Relaxed structures from a DFT study of the aqueous cleavage of the Si-B bond of Si(OH)3-BH3⁻ (a cluster model of boron-doped silicon) by HF; 3 further explicit waters

They can include metastable forms and fragments. Learned potentials proposed many of the starting structures.

The reactants' complex (1 B, 1 F, 13 H, 6 O and 1 Si atoms, charge -1, singlet), relaxed in B3LYP-D4 in a continuum of water:
22
pbc="F F F"
O -0.087 -0.52 -1.588
Si 1.199 -0.733 -0.493
O 0.597 -1.642 0.765
O 1.27 0.823 0.18
B 2.867 -1.427 -1.287
F -2.014 -1.417 1.546
O -0.15 1.948 2.186
O -2.45 0.899 1.305
O -2.094 1.281 -1.321
H -0.206 -1.223 -2.244
H -0.341 -1.532 1.035
H 1.717 1.497 -0.353
H 3.689 -1.653 -0.392
H 2.613 -2.47 -1.902
H 3.311 -0.578 -2.069
H -2.234 -0.369 1.441
H 0.421 1.527 1.493
H 0.144 1.564 3.026
H -2.388 1.081 0.324
H -1.643 1.34 1.696
H -2.841 0.997 -1.869
H -1.382 0.608 -1.479

The products' complex (1 B, 1 F, 13 H, 6 O and 1 Si atoms, charge -1, singlet), relaxed in B3LYP-D4 in a continuum of water:
22
pbc="F F F"
O 2.496 0.786 -0.167
Si 1.009 0.52 0.395
O 0.093 -0.22 -0.726
O 1.171 -0.283 1.794
B -1.779 -0.717 3.057
F 0.3 1.943 0.714
O 0.47 0.3 -3.415
O -2.318 -1.091 -0.119
O 2.778 1.571 -2.689
H 2.626 1.116 -1.103
H -0.828 -0.556 -0.503
H 0.36 -0.506 2.312
H -0.674 -1.214 3.331
H -2.458 -1.583 2.484
H -2.341 -0.384 4.106
H -1.638 0.266 2.323
H 0.274 0.037 -2.486
H 0.625 -0.533 -3.887
H -2.457 -2.007 -0.407
H -2.333 -1.13 0.865
H 2.66 2.526 -2.802
H 1.963 1.159 -3.076

An intermediate (1 B, 1 F, 13 H, 6 O and 1 Si atoms, charge -1, singlet), relaxed in B3LYP-D4 in a continuum of water:
22
pbc="F F F"
O 0.933 -0.704 -1.521
Si -0.456 0.052 -1.128
O -0.135 1.284 -0.1
O -1.623 -0.894 -0.498
B -1.286 0.519 -3.065
F 1.611 1.007 1.715
O 0.358 -0.656 3.238
O -2.106 -0.751 2.114
O 3.071 -0.273 0.027
H 1.752 -0.529 -0.975
H 0.553 1.179 0.633
H -1.812 -0.805 0.481
H -1.038 -0.652 -2.774
H -2.482 0.636 -3.207
H -0.532 0.883 -3.938
H -1.037 1.296 -2.102
H 0.799 -1.515 3.154
H 0.885 -0.031 2.661
H -1.216 -0.711 2.557
H -2.551 0.073 2.364
H 2.603 0.257 0.736
H 3.709 0.336 -0.373
